Relaxed structures: amorphous SiO2/HfO2 with an oxide layer of 50% Pr and 50% Sr

Each slab has the added oxide between SiO2 below and HfO2 above. Learned potentials melted, quenched and relaxed it. DFT then relaxed only its middle, for up to 12 steps.

A slab (Hf24O106Pr4Si24Sr4), relaxed in r2SCAN:
162
Lattice="10.5 0 0 0 10.5 0 0 0 29" pbc="T T F"
O 4.016 4.548 5.149
O 9.2 5.596 5.221
O 5.059 8.904 5.23
O 1.372 5.433 5.269
O 3.246 7.139 5.329
O 6.581 5.103 5.355
O 7.426 7.683 5.394
O 5.934 2.507 5.513
O 7.062 10.428 5.467
O 8.515 2.015 5.616
O 2.529 9.743 5.607
Si 2.9 5.617 5.737
O 0.161 3.307 5.789
Si 5.436 4.038 5.821
Si 7.759 6.128 5.803
O 0.315 0.647 5.919
Si 0.003 4.905 5.942
Si 3.629 8.592 5.901
Si 6.535 8.962 5.896
Si 7.073 1.446 6.047
Si 9.963 1.967 6.319
Si 1.467 10.311 6.692
O 5.168 4.098 7.436
O 2.956 5.472 7.362
O 7.894 6.068 7.415
O 0.84 8.974 7.411
O 10.377 5.223 7.541
O 3.792 8.636 7.537
O 6.391 8.9 7.535
O 7.075 1.338 7.665
O 2.117 0.875 7.766
O 9.82 1.981 7.939
O 5.305 6.587 7.895
O 4.625 1.343 8.245
Si 4.356 5.309 8.16
Si 5.158 8.145 8.278
Si 9.157 5.873 8.394
Si 10.493 8.78 8.802
O 9.404 9.975 8.826
Si 6.173 1.688 8.913
Si 3.146 1.257 8.986
O 9.748 7.305 8.967
Si 8.997 1.016 9.163
O 6.37 3.209 9.447
O 8.683 4.87 9.566
O 3.884 5.137 9.666
O 7.389 0.929 9.776
O 3.035 2.646 9.834
O 5.217 8.317 9.867
O 3.005 0.057 10.051
O 0.96 8.805 10.108
Si 7.394 4.16 10.296
O 9.612 1.472 10.613
Si 3.155 4.069 10.681
O 6.486 5.368 10.81
Si 2.116 9.598 11.039
O 1.763 4.473 11.29
Si 4.739 8.267 11.431
O 3.122 8.35 11.415
O 7.963 3.317 11.527
Sr 0.548 6.434 11.57
Si 8.619 1.851 11.892
O 4.302 4.156 11.893
Si 5.499 5.259 12.111
O 7.405 0.86 12.246
O 5.072 6.862 12.213
O 5.478 9.486 12.172
O 1.513 10.252 12.317
Si 6.462 10.396 13.146
O 9.422 2.185 13.227
O 6.331 4.886 13.415
O 9.395 5.864 13.441
Sr 1.189 1.714 13.583
O 1.234 7.071 13.763
O 7.443 9.41 13.941
O 5.621 0.86 14.132
Pr 7.101 7.087 14.347
Pr 8.133 3.787 14.519
Si 10.429 6.475 14.562
O 4.19 9.165 15.239
O 2.549 0.758 15.279
Pr 1.856 8.867 15.316
O 0.041 0.031 15.393
Sr 3.25 5.269 15.39
O 5.183 6.531 15.431
O 9.737 7.685 15.416
O 0.584 5.363 15.547
Hf 4.475 0.615 15.764
O 8.095 5.586 15.929
O 0.715 2.861 15.954
Pr 8.368 10.3 16.035
O 7.604 2.167 16.131
O 7.051 8.162 16.43
O 4.244 2.444 16.561
O 2.901 7.329 16.74
Hf 0.995 1.089 16.835
Hf 4.846 7.929 16.759
Hf 8.633 7.125 17.234
Hf 0.614 4.352 17.29
O 5.372 10.12 17.407
O 2.552 4.593 17.624
O 2.093 10.007 17.624
O 9.756 1.035 17.89
O 9.141 8.988 17.893
Hf 7.513 2.85 17.994
O 9.247 3.801 17.97
O 5.826 3.953 18.034
O 10.341 6.206 18.091
Hf 3.779 3.095 18.377
O 1.95 2.01 18.521
O 4.956 6.922 18.588
O 7.736 6.404 18.888
O 7.366 1.172 18.984
Sr 2.497 6.541 19.251
O 4.31 1.415 19.409
Hf 5.908 5.441 19.437
Hf 9.21 10.304 19.37
Hf 5.745 10.43 19.414
Hf 2.457 0.209 19.455
Hf 9.304 5.149 19.563
O 0.574 4.373 19.895
O 4.141 4.433 19.928
O 3.987 9.399 19.93
O 7.573 4.069 19.968
O 7.45 9.39 19.999
O 0.605 9.769 19.964
O 2.309 0.237 21.604
O 5.812 0.236 21.602
O 9.309 0.236 21.607
O 2.311 5.484 21.592
O 5.813 5.486 21.592
O 9.311 5.484 21.591
O 2.311 2.956 21.791
O 5.808 2.957 21.792
O 9.309 2.957 21.793
O 2.311 8.21 21.796
O 5.809 8.209 21.795
O 9.31 8.21 21.797
Hf 0.56 4.071 22.073
Hf 4.06 4.07 22.076
Hf 7.559 4.072 22.074
Hf 0.56 9.324 22.089
Hf 4.061 9.322 22.086
Hf 7.56 9.323 22.087
Hf 2.31 1.487 23.186
Hf 5.809 1.485 23.185
Hf 9.309 1.489 23.187
Hf 2.31 6.732 23.178
Hf 5.809 6.732 23.178
Hf 9.309 6.731 23.178
O 0.56 5.436 23.548
O 4.061 5.436 23.549
O 7.562 5.437 23.548
O 0.561 0.191 23.563
O 4.064 0.188 23.56
O 7.558 0.19 23.563
O 0.56 2.632 23.603
O 4.058 2.63 23.606
O 7.558 2.632 23.604
O 0.56 7.877 23.607
O 4.059 7.876 23.608
O 7.558 7.877 23.607

A slab (Hf24O106Pr4Si24Sr4), relaxed in r2SCAN:
162
Lattice="10.5 0 0 0 10.5 0 0 0 29" pbc="T T F"
O 6.726 3.791 5.006
O 4.233 2.712 5.076
O 1.91 1.123 5.465
O 9.252 4.657 5.502
Si 5.255 3.833 5.691
O 4.84 5.424 5.67
O 0.233 6.815 5.819
O 0.331 9.541 5.841
Si 3.357 1.663 5.992
Si 7.985 3.82 6.034
O 4.16 0.255 6.22
O 8.543 8.26 6.295
O 8.288 2.269 6.352
Si 10.364 5.351 6.457
Si 10.164 8.204 6.454
Si 1.011 0.326 6.567
O 1.026 4.237 6.6
O 6.202 9.382 6.694
O 4.175 7.852 6.826
Si 4.406 6.244 7.035
Si 4.647 9.438 7.073
O 10.489 1.35 7.272
O 2.946 2.609 7.273
O 5.408 3.419 7.288
Si 7.622 9.087 7.347
O 7.623 4.59 7.424
O 3.037 5.492 7.426
Si 8.918 1.454 7.591
Si 2.288 4.052 7.601
O 8.337 10.475 7.684
O 1.908 10.267 7.791
O 9.9 5.67 7.99
O 10.433 8.205 8.068
O 5.475 5.844 8.244
Si 6.268 4.406 8.277
O 4.267 9.809 8.614
O 7.386 8.302 8.733
O 8.599 2.178 8.988
Si 10.288 6.881 8.995
O 1.78 4.021 9.147
Si 2.802 10.245 9.14
O 6.442 3.628 9.675
O 1.16 6.798 9.882
O 3.107 1.062 10.005
O 9.136 6.997 10.089
Si 7.597 7.494 10.145
O 2.103 9.201 10.1
Si 7.659 2.669 10.197
O 0.546 1.927 10.422
Si 1.233 3.339 10.54
O 6.575 6.376 10.492
O 7.126 1.257 10.834
Si 1.722 7.889 10.974
Sr 4.458 5.637 11.2
Sr 9.697 0.235 11.325
O 8.443 3.409 11.347
O 7.654 8.664 11.344
O 2.646 3.219 11.429
Si 3.193 1.677 11.495
O 0.333 4.344 11.488
O 4.787 2.019 11.751
O 2.95 7.425 11.857
O 0.535 8.519 11.907
Si 6.096 1.13 12.105
O 5.604 10.061 12.176
Si 9.653 3.698 12.417
Si 6.635 8.802 12.596
O 2.702 0.848 12.783
O 5.575 7.551 12.769
O 10.046 2.342 13.227
O 6.671 1.719 13.447
O 8.981 4.649 13.54
Si 0.263 8.656 13.541
O 4.729 5.184 13.571
O 9.844 9.976 13.577
Pr 3.705 9.202 13.76
O 10.266 7.216 14.011
O 7.241 9.154 13.998
Si 5.456 6.49 14.104
Sr 4.408 2.72 14.265
O 1.547 9.157 14.424
O 6.965 6.387 14.702
Pr 0.686 0.97 14.81
Hf 8.917 6.158 14.952
Pr 7.917 2.845 15.091
O 4.689 7.465 15.164
O 4.674 10.458 15.484
O 5.98 3.55 15.716
O 2.642 1.789 15.994
Pr 6.645 8.634 16.116
O 9.241 1.18 16.251
O 9.133 4.685 16.291
O 8.803 7.642 16.348
Hf 3.853 0.746 17.173
Sr 4.336 4.61 17.239
O 5.745 6.697 17.807
O 2.895 9.487 17.776
O 4.974 2.298 17.929
O 0.324 6.229 17.93
O 2.998 6.501 17.898
O 5.451 9.689 17.945
O 0.252 9.755 17.879
Hf 9.674 7.961 18.131
Hf 9.433 0.833 18.187
O 10.326 2.767 18.188
Hf 9.441 4.68 18.287
Hf 4.122 8.008 18.423
O 8.214 9.407 18.414
O 7.553 4.169 18.791
O 2.515 1.152 19.017
O 8.494 6.53 19.023
O 7.678 1.286 19.076
O 2.525 4.282 19.152
Hf 6.199 2.692 19.413
Hf 1.706 6.172 19.43
Hf 1.619 9.771 19.44
Hf 1.39 2.736 19.527
Hf 6.628 6.073 19.466
Hf 6.615 9.948 19.535
O 0.257 8.046 19.92
O 2.813 8.037 19.928
O 0.132 0.869 19.981
O 5.346 4.525 19.961
O 0.125 4.576 20.015
O 5.661 8.007 19.988
O 5.364 0.923 20.093
O 1.377 2.744 21.634
O 6.627 2.746 21.633
O 1.375 6.234 21.635
O 6.626 6.237 21.635
O 1.373 9.735 21.631
O 6.623 9.74 21.63
O 4.099 2.737 21.834
O 9.348 2.738 21.828
O 4.097 6.234 21.834
O 9.347 6.237 21.831
O 4.095 9.732 21.828
O 9.346 9.738 21.822
Hf 5.208 0.984 22.115
Hf 10.46 0.988 22.113
Hf 5.214 4.486 22.121
Hf 10.463 4.487 22.118
Hf 5.209 7.984 22.117
Hf 10.46 7.987 22.114
Hf 2.625 2.734 23.221
Hf 7.875 2.736 23.217
Hf 2.623 6.232 23.223
Hf 7.875 6.237 23.22
Hf 2.622 9.73 23.218
Hf 7.874 9.736 23.213
O 1.327 0.988 23.587
O 3.767 0.979 23.64
O 6.578 0.99 23.587
O 9.019 0.984 23.638
O 1.33 4.487 23.596
O 3.773 4.482 23.647
O 6.581 4.49 23.597
O 9.022 4.485 23.641
O 1.326 7.984 23.59
O 3.768 7.984 23.645
O 6.579 7.991 23.588
O 9.019 7.99 23.639

A slab (Hf24O106Pr4Si24Sr4), relaxed in r2SCAN:
162
Lattice="10.5 0 0 0 10.5 0 0 0 30" pbc="T T F"
O 2.177 1.953 5.358
O 4.917 3.121 5.62
O 10.025 1.533 5.776
O 7.594 2.522 5.872
O 1.139 9.95 5.878
O 7.888 10.375 6.005
Si 1.027 1.058 6.136
Si 3.613 2.255 6.131
O 4.228 0.771 6.305
Si 8.544 1.323 6.421
O 7.317 7.693 6.402
Si 6.32 3.353 6.457
O 6.665 4.953 6.465
O 0.892 7.412 6.617
O 9.104 5.886 6.738
O 3.289 8.769 6.756
Si 1.653 8.799 6.925
O 0.946 4.78 6.959
Si 7.544 6.204 7.045
Si 7.343 9.203 7.005
Si 0.102 6.146 7.266
Si 4.272 9.977 7.275
O 3.107 3.1 7.431
O 5.803 9.532 7.397
O 1.308 1.248 7.742
O 6.145 2.661 7.936
Si 2.081 4.221 7.966
O 8.712 1.345 8.065
O 3.034 5.487 8.322
O 8.376 9.32 8.285
O 1.35 9.315 8.467
O 7.179 6.339 8.624
O 3.615 0.023 8.66
O 10.498 6.438 8.846
Si 2.012 0.276 8.853
Si 8.544 0.18 9.189
Si 5.544 3.051 9.444
O 1.655 3.554 9.412
O 5.433 4.655 9.473
Si 3.45 6.258 9.681
O 4.875 7.076 9.691
O 4.077 2.491 9.822
Si 6.157 6.051 9.784
O 2.345 7.447 9.774
O 7.137 0.333 10.041
Si 0.766 7.081 10.134
O 9.646 0.077 10.345
O 1.958 0.998 10.279
Si 2.547 2.565 10.381
O 6.529 2.676 10.682
O 0.247 8.418 10.784
O 3.361 5.475 11.101
O 7.029 6.063 11.102
O 0.848 5.966 11.29
Si 6.759 1.186 11.399
O 8.285 8.524 11.525
Sr 3.724 9.147 11.547
Si 9.682 9.394 11.512
O 2.522 2.872 11.937
O 5.325 0.664 12.038
Si 2.241 6.068 12.185
Si 7.641 7.158 12.184
O 7.787 1.308 12.588
O 10.473 3.181 12.572
O 2.546 7.513 12.71
O 6.198 7.667 12.801
Sr 8.258 3.818 12.893
O 8.663 6.289 13.011
O 10.165 9.822 12.97
Si 1.433 3.399 13.056
O 1.955 4.97 13.345
O 3.355 0.093 13.541
Si 4.877 0.575 13.685
O 5.801 9.806 14.209
Si 6.264 8.222 14.343
O 1.83 2.848 14.535
Sr 10.274 7.337 14.505
Pr 1.185 0.527 14.595
O 5.314 1.784 14.638
Pr 8.197 0.139 14.843
O 7.804 8.242 14.809
O 9.636 1.904 15.28
O 7.326 3.828 15.284
O 4.194 4.447 15.371
O 5.365 7.432 15.367
O 1.991 6.647 15.541
Hf 2.268 4.718 15.587
O 10.392 4.947 15.651
O 10.141 9.587 15.782
Hf 5.49 3.209 16.121
Hf 9.122 3.534 16.264
O 2.123 9.88 16.327
Pr 3.485 8.062 16.556
O 7.229 10.266 16.909
Sr 7.118 7.122 17.161
O 4.136 2.413 17.54
O 7.165 2.538 17.567
O 2.505 4.95 17.609
Hf 0.466 9.555 17.614
O 0.111 3.295 17.744
O 8.473 5.02 17.791
O 5.572 4.884 17.909
O 9.464 7.869 17.992
Pr 0.278 5.763 18.07
O 1.694 7.883 18.123
O 9.605 0.529 18.278
O 5.204 8.025 18.341
Hf 7.492 0.672 18.515
O 1.759 0.601 18.606
Hf 7.186 4.041 18.947
Hf 3.846 4.504 19.009
Hf 0.283 1.956 19.14
O 5.496 0.33 19.159
Hf 3.66 1.268 19.166
O 8.79 2.703 19.636
O 2.299 2.955 19.591
O 5.342 3.077 19.667
O 7.542 9.477 19.824
Hf 9.044 8.126 19.966
Hf 5.493 8.91 19.978
O 0.283 9.264 19.965
O 3.414 6.375 20.096
Hf 1.996 8.235 20.065
O 3.53 9.508 20.107
O 0.242 6.682 20.247
O 7.482 6.676 20.159
O 0.248 4.169 21.107
O 7.254 4.24 21.066
O 3.768 4.196 21.228
O 3.76 1.628 21.331
O 0.274 1.712 21.316
O 7.202 1.761 21.474
Hf 8.983 3.161 21.635
Hf 1.992 3.232 21.657
Hf 5.542 3.165 21.675
O 1.985 7.611 21.979
O 5.487 7.61 21.973
O 8.999 7.606 21.977
Hf 0.257 6.073 22.177
Hf 3.757 6.076 22.175
Hf 7.261 6.074 22.175
O 5.495 10.182 22.643
O 2.006 5.088 22.674
O 5.507 5.09 22.672
O 9.005 5.083 22.683
O 1.99 10.181 22.655
O 8.99 10.177 22.658
Hf 0.236 0.779 23.202
Hf 3.737 0.782 23.192
Hf 7.238 0.781 23.204
O 1.996 2.117 23.357
O 5.494 2.117 23.36
O 8.997 2.114 23.375
Hf 1.992 8.513 23.784
Hf 5.493 8.518 23.779
Hf 8.996 8.51 23.785
O 0.247 7.259 23.922
O 3.746 7.263 23.916
O 7.247 7.265 23.913
O 0.242 9.7 24.504
O 3.748 9.704 24.495
O 7.236 9.702 24.504

A slab (Hf24O106Pr4Si24Sr4), relaxed in r2SCAN:
162
Lattice="10.5 0 0 0 10.5 0 0 0 29" pbc="T T F"
O 7.251 0.693 5.218
O 0.292 7.362 5.249
O 4.544 0.043 5.302
O 9.718 9.804 5.334
O 3.735 7.748 5.443
O 1.915 9.595 5.374
O 5.562 2.706 5.692
O 0.119 4.393 5.667
Si 0.486 8.895 5.818
Si 3.477 9.357 5.824
Si 5.759 1.071 5.855
O 9.642 1.796 5.949
O 4.323 5.068 5.949
Si 8.717 0.44 5.95
Si 0.344 5.976 6.145
Si 3.5 6.407 6.405
Si 5.507 4.121 6.564
O 1.92 6.02 6.623
Si 10.071 3.192 6.661
O 6.832 5.11 6.696
O 9.479 6.137 7.075
O 8.721 3.647 7.426
O 8.28 10.356 7.422
O 5.866 0.78 7.452
O 0.529 8.757 7.453
O 3.595 9.379 7.452
Si 8.234 5.179 7.563
O 4.152 6.838 7.832
O 6.113 8.684 7.838
O 0.654 3.058 7.877
O 5.189 3.599 8.072
Si 6.819 10.139 8.105
Si 4.563 8.34 8.257
O 0.574 0.648 8.449
Si 0.458 9.596 8.825
O 7.438 5.412 8.95
Si 1.02 2.077 9.108
Si 6.064 4.481 9.275
O 7.056 0.047 9.616
O 2.579 2.169 9.611
O 1.492 8.755 9.815
O 9.582 9.485 9.809
O 4.483 8.218 9.872
O 5.009 5.474 9.974
O 0.094 2.286 10.398
O 6.774 3.534 10.382
Si 8.1 9.771 10.586
Si 4.462 6.798 10.717
O 2.813 6.52 10.857
Si 1.708 7.695 11.026
O 7.272 8.431 10.972
Si 3.015 1.989 11.197
O 2.958 0.376 11.42
O 0.294 6.998 11.49
O 8.378 5.447 11.626
O 4.464 2.533 11.727
Si 7.663 3.954 11.673
O 8.344 0.147 11.894
Si 0.179 2.785 11.983
O 8.865 2.964 12.026
O 0.316 4.481 12.038
O 1.949 2.796 12.075
O 5.14 6.937 12.146
Si 9.884 5.777 12.183
O 2.26 8.589 12.303
Sr 10.455 9.819 12.585
Si 3.318 9.85 12.628
Hf 6.551 8.297 12.815
O 4.884 9.549 12.81
O 6.593 3.702 12.917
O 0.047 1.63 13.129
O 8.724 8.282 13.064
Si 5.209 2.774 13.175
Sr 2.491 5.015 13.281
O 9.783 6.068 13.796
O 5.753 1.46 13.931
Pr 8.249 1.555 13.894
O 2.899 10.49 14.046
O 7.125 6.718 14.126
O 4.342 3.606 14.225
Si 8.677 7.202 14.225
O 6.902 9.629 14.6
O 1.071 3.881 15.035
Hf 4.954 10.259 15.129
O 9.532 10.451 15.108
O 8.554 3.403 15.356
O 3.126 5.623 15.392
O 4.366 8.478 15.38
Sr 6.537 4.857 15.482
O 8.954 7.801 15.676
Pr 1.259 0.109 15.767
O 1.057 8.292 16.17
Pr 3.079 3.562 16.322
Hf 8.079 9.729 16.337
Hf 10.176 3.871 16.356
O 3.75 0.894 16.491
Pr 3.253 7.223 16.804
O 0.84 2.178 16.93
O 6.054 10.175 17.029
O 8.318 1.041 17.249
O 8.736 5.608 17.198
O 0.826 5.518 17.278
Hf 10.208 7.365 17.295
O 4.885 5.273 17.388
O 8.738 8.658 17.99
O 1.215 10.376 18.113
Hf 4.688 0.701 18.291
O 4.617 2.704 18.335
O 9.649 3.401 18.614
O 1.373 7.607 18.706
O 3.958 9.179 18.656
O 2.097 3.596 18.796
Hf 1.11 1.845 18.869
Hf 8.202 1.814 18.971
O 7.008 3.525 18.993
Hf 5.075 4.494 19.131
Hf 8.371 5.033 19.053
Hf 1.422 5.398 19.212
Sr 6.727 8.684 19.415
Hf 2.146 9.303 19.398
O 6.523 0.758 19.591
O 6.624 6.047 19.649
O 2.917 0.897 19.665
O 3.302 5.902 19.667
O 10.016 6.062 19.719
O 9.969 1.073 19.76
O 1.34 4.725 21.334
O 4.839 4.723 21.332
O 8.337 4.725 21.335
O 1.341 9.976 21.331
O 4.838 9.972 21.333
O 8.337 9.975 21.33
O 1.34 2.002 21.527
O 4.839 1.999 21.528
O 8.338 2.001 21.526
O 4.839 7.247 21.527
O 8.338 7.25 21.526
O 1.338 7.25 21.526
Hf 3.088 0.884 21.818
Hf 6.588 0.884 21.817
Hf 10.089 0.887 21.814
Hf 3.087 6.134 21.816
Hf 6.588 6.134 21.818
Hf 10.088 6.136 21.818
Hf 1.34 3.47 22.918
Hf 4.839 3.469 22.916
Hf 8.339 3.47 22.918
Hf 1.34 8.72 22.914
Hf 4.839 8.718 22.916
Hf 8.339 8.72 22.914
O 3.089 2.32 23.345
O 6.589 2.32 23.344
O 10.089 2.322 23.342
O 3.089 4.761 23.289
O 6.586 4.761 23.29
O 10.088 4.763 23.291
O 3.088 7.57 23.341
O 6.589 7.57 23.343
O 10.089 7.573 23.342
O 3.088 10.011 23.29
O 6.589 10.011 23.289
O 10.088 10.013 23.284

A slab (Hf24O106Pr4Si24Sr4), relaxed in r2SCAN:
162
Lattice="10.5 0 0 0 10.5 0 0 0 29" pbc="T T F"
O 6.674 5.241 5.09
O 9.338 4.465 5.23
O 5.724 2.921 5.334
O 8.583 6.984 5.319
O 5.652 0.36 5.463
O 3.814 4.537 5.545
O 0.932 2.723 5.606
O 0.122 8.522 5.561
O 7.84 9.416 5.557
Si 8.158 5.497 5.719
O 5.369 8.294 5.71
O 1.144 0.239 5.804
Si 5.435 4.437 5.788
O 3.397 1.702 5.897
O 3.029 6.829 5.926
Si 9.041 8.372 5.975
Si 5.002 1.686 6.08
Si 6.322 9.556 6.123
Si 0.051 3.935 6.184
Si 1.845 1.586 6.306
O 1.177 5.092 6.406
Si 1.333 9.261 6.408
Si 2.759 5.348 6.507
Si 4.019 7.942 6.542
O 2.973 9.179 6.451
O 8.157 5.403 7.347
O 5.596 4.886 7.351
O 5.412 1.902 7.625
O 9.838 3.473 7.579
O 8.956 8.503 7.597
O 6.14 9.698 7.741
O 1.737 1.59 7.926
O 4.577 7.365 7.978
O 0.969 8.95 7.965
O 3.217 5.222 8.09
Si 8.679 4.283 8.397
Si 4.744 5.787 8.403
Si 9.995 9.21 8.61
O 9.903 0.354 8.659
O 7.448 3.324 8.855
Si 6.236 2.265 8.974
Si 0.837 1.06 9.158
Si 5.876 9.992 9.312
O 6.719 0.861 9.606
O 4.301 10.238 9.639
O 9.245 5.084 9.66
O 5.029 5.511 9.949
O 1.724 0.052 10.064
O 0.625 2.352 10.098
O 5.186 2.845 10.058
O 9.736 8.684 10.091
O 6.437 8.879 10.34
Si 3.059 9.825 10.641
O 2.982 3.734 10.778
Si 4.566 4.175 10.761
O 2.896 8.234 10.803
Si 1.515 3.134 11.212
Si 9.659 5.214 11.206
O 0.569 4.407 11.474
O 10.235 6.685 11.62
Si 9.741 8.231 11.654
Si 6.663 8.697 11.943
O 5.125 4.213 12.242
O 8.17 8.122 12.162
O 3.356 10.342 12.191
O 8.617 4.74 12.302
O 1.773 2.249 12.537
O 5.582 7.697 12.607
O 0.173 9.115 12.602
O 6.562 10.142 12.709
Pr 4.328 2.011 12.837
Pr 3.287 7.881 12.926
Sr 6.767 5.679 13.578
O 2.459 5.796 13.685
Sr 0.174 4.792 13.846
Pr 0.644 0.509 13.9
Si 7.041 0.186 14.191
O 8.595 0.676 14.215
O 6.189 1.593 14.332
O 3.846 3.419 14.54
O 10.29 2.579 14.843
Si 3.173 4.855 14.824
O 9.378 6.195 15.192
Hf 8.308 2.496 15.444
O 4.389 5.827 15.353
O 6.633 9.65 15.371
O 7.219 4.174 15.503
O 1.702 9.394 15.485
O 2.114 1.539 15.781
O 1.871 4.536 15.819
O 6.792 6.96 16.319
Sr 1.047 7.074 16.31
Sr 5.114 2.378 16.432
Hf 0.815 2.878 16.627
Hf 8.373 5.561 16.709
O 7.623 1.393 16.807
O 9.359 3.615 16.969
Hf 1.985 0.016 17.123
Hf 5.118 6.154 17.206
Hf 6.852 8.875 17.205
O 0.359 1.07 17.608
O 3.046 6.383 17.73
O 3.785 0.748 17.799
O 8.699 8.494 17.766
O 4.532 4.283 17.928
O 10.009 6.067 17.856
O 4.968 8.055 17.951
O 6.79 5.333 18.332
O 1.486 8.688 18.416
O 1.272 3.681 18.494
O 6.456 10.237 18.692
Pr 8.641 1.128 18.9
Hf 2.838 4.738 19.143
O 6.415 2.34 19.206
Hf 3.268 7.854 19.247
Hf 10.032 8.013 19.303
Hf 4.969 0.791 19.434
Hf 10.246 4.759 19.485
Hf 5.824 4.124 19.61
O 1.447 6.082 19.772
O 9.184 3.111 19.943
O 3.966 3.005 19.969
O 4.174 6.133 19.989
O 3.843 9.674 19.982
O 9.314 9.678 20.005
O 9.13 6.369 20.078
O 0.028 1.027 21.627
O 5.276 1.019 21.622
O 0.021 4.536 21.623
O 5.27 4.522 21.617
O 0.029 8.041 21.634
O 5.277 8.017 21.625
O 2.747 1.025 21.819
O 7.997 1.026 21.822
O 2.741 4.525 21.81
O 7.993 4.531 21.817
O 2.747 8.028 21.822
O 7.999 8.03 21.829
Hf 3.857 2.776 22.099
Hf 9.107 2.78 22.103
Hf 3.861 6.274 22.1
Hf 9.111 6.28 22.113
Hf 3.862 9.776 22.105
Hf 9.115 9.78 22.117
Hf 1.274 1.029 23.211
Hf 6.523 1.023 23.21
Hf 1.273 4.529 23.207
Hf 6.519 4.524 23.205
Hf 1.279 8.03 23.217
Hf 6.524 8.023 23.213
O 2.417 2.779 23.629
O 5.222 2.775 23.576
O 7.664 2.777 23.628
O 10.473 2.788 23.577
O 2.423 6.275 23.628
O 5.226 6.268 23.579
O 7.669 6.273 23.638
O 10.48 6.284 23.587
O 2.422 9.78 23.634
O 5.227 9.772 23.583
O 7.669 9.777 23.64
O 10.479 9.788 23.598

A slab (Hf24O106Pr4Si24Sr4), relaxed in r2SCAN:
162
Lattice="10.5 0 0 0 10.5 0 0 0 29" pbc="T T F"
O 9.456 5.36 5.162
O 6.75 5.894 5.183
O 4.896 7.964 5.158
O 4.37 0.25 5.458
O 1.628 4.806 5.544
O 0.571 7.324 5.458
O 4.18 5.397 5.616
O 2.514 9.02 5.559
Si 5.356 6.507 5.777
O 6.089 2.103 5.925
O 3.513 2.834 5.903
Si 0.357 5.767 5.897
Si 4.083 9.208 5.882
O 0.042 10.028 5.912
Si 8.049 5.33 5.989
Si 1.043 8.726 6.119
Si 3.06 4.377 6.217
Si 4.574 1.642 6.276
O 7.927 3.803 6.497
O 8.487 1.21 6.694
Si 7.349 2.369 6.905
Si 9.803 0.37 7.116
O 8.207 6.273 7.309
O 5.62 6.753 7.359
O 0.142 5.611 7.518
O 4.476 9.098 7.463
O 1.114 8.47 7.711
O 0.369 1.413 7.821
O 2.906 4.525 7.84
O 4.504 1.344 7.881
O 9.441 9.755 8.245
Si 4.758 7.742 8.297
O 6.78 2.412 8.441
Si 9.351 6.058 8.423
O 3.315 7.041 8.463
Si 0.017 8.71 8.869
Si 2.853 5.612 9.025
Si 5.565 1.508 9.079
O 9.513 7.498 9.146
Si 1.3 1.356 9.217
O 2.384 0.243 9.407
O 8.818 5.133 9.587
O 2.061 2.78 9.715
O 5.965 0.187 9.835
O 4.069 4.779 9.811
O 5.408 7.829 9.8
O 1.562 5.706 9.919
O 0.058 1.152 10.279
O 4.713 2.326 10.255
Si 3.465 3.36 10.289
O 0.541 9.007 10.371
Sr 7.691 9.197 10.409
Sr 3.854 0.132 11.302
O 9.725 3.448 11.285
Si 9.922 1.915 11.511
Pr 7.681 4.647 11.514
Si 5.277 7.41 11.452
O 8.459 1.217 11.811
O 4.158 6.267 11.823
O 3.141 3.71 11.877
Pr 0.821 4.995 11.903
O 6.772 6.973 11.855
Si 0.236 8.606 11.926
O 9.16 8.59 12.199
O 4.715 8.683 12.221
O 1.009 7.282 12.385
Si 4.173 4.815 12.631
O 5.649 4.259 12.797
O 9.28 5.557 12.837
O 0.361 1.761 12.861
O 0.863 9.757 12.956
Si 7.939 1.231 13.38
O 6.505 0.619 13.514
Si 0.179 0.462 13.832
O 8.126 2.828 13.831
Sr 2.908 7.863 13.785
O 3.394 5.175 13.997
Pr 8.547 7.21 14.008
O 9.092 0.336 14.16
O 3.282 10.092 14.664
O 7.384 5.217 15.053
O 0.896 0.647 15.25
Si 7.953 3.685 15.24
Sr 5.346 0.462 15.489
O 10.022 7.88 15.648
Pr 5.01 5.184 15.653
Si 2.391 0.289 15.81
O 3.711 7.206 15.9
O 6.686 2.926 15.992
O 3.189 1.69 16.14
O 9.278 3.586 16.181
O 2.239 9.703 17.08
Hf 10.002 7.897 17.545
O 4.767 3.894 17.608
O 1.516 3.999 17.621
O 5.134 9.147 17.604
O 8.257 9.227 17.62
O 5.28 6.526 17.727
O 8.356 6.648 17.695
Hf 3.322 7.925 17.657
O 5.059 1.336 17.838
O 1.321 1.489 17.842
O 8.427 1.625 17.809
Hf 10.242 2.736 17.785
O 1.414 6.976 17.782
Hf 6.593 2.586 18.018
Hf 3.087 2.67 17.995
Hf 6.73 8.017 18.22
O 10.372 9.446 18.925
O 6.851 4.227 19.117
O 9.991 4.167 19.122
Hf 1.476 5.429 19.135
Hf 1.525 0.032 19.216
Hf 8.527 0.116 19.206
Hf 4.898 5.259 19.258
Hf 8.49 5.477 19.329
Hf 4.942 10.453 19.296
O 3.211 9.364 19.409
O 3.16 4.178 19.518
O 3.301 6.666 19.514
O 6.724 9.412 19.646
O 3.223 1.433 19.664
O 6.75 1.427 19.738
O 10.171 1.405 19.717
O 10.186 6.665 19.692
O 6.744 6.697 19.793
O 1.471 0.282 21.359
O 4.981 0.282 21.361
O 8.472 0.28 21.364
O 1.471 5.532 21.36
O 4.978 5.533 21.362
O 8.471 5.529 21.363
O 1.47 2.806 21.552
O 4.973 2.807 21.554
O 8.47 2.805 21.56
O 1.472 8.057 21.552
O 4.975 8.057 21.555
O 8.473 8.056 21.557
Hf 3.223 1.693 21.843
Hf 6.721 1.69 21.849
Hf 10.22 1.69 21.846
Hf 3.223 6.943 21.843
Hf 6.724 6.94 21.847
Hf 10.222 6.941 21.845
Hf 1.472 4.277 22.941
Hf 4.973 4.277 22.944
Hf 8.471 4.276 22.947
Hf 1.474 9.527 22.942
Hf 4.976 9.527 22.944
Hf 8.474 9.526 22.946
O 3.224 0.319 23.312
O 6.723 0.317 23.322
O 10.223 0.319 23.319
O 3.221 5.569 23.313
O 6.722 5.567 23.32
O 10.22 5.569 23.318
O 3.22 3.129 23.367
O 6.719 3.126 23.374
O 10.223 3.128 23.371
O 3.223 8.379 23.369
O 6.724 8.376 23.373
O 10.225 8.378 23.369
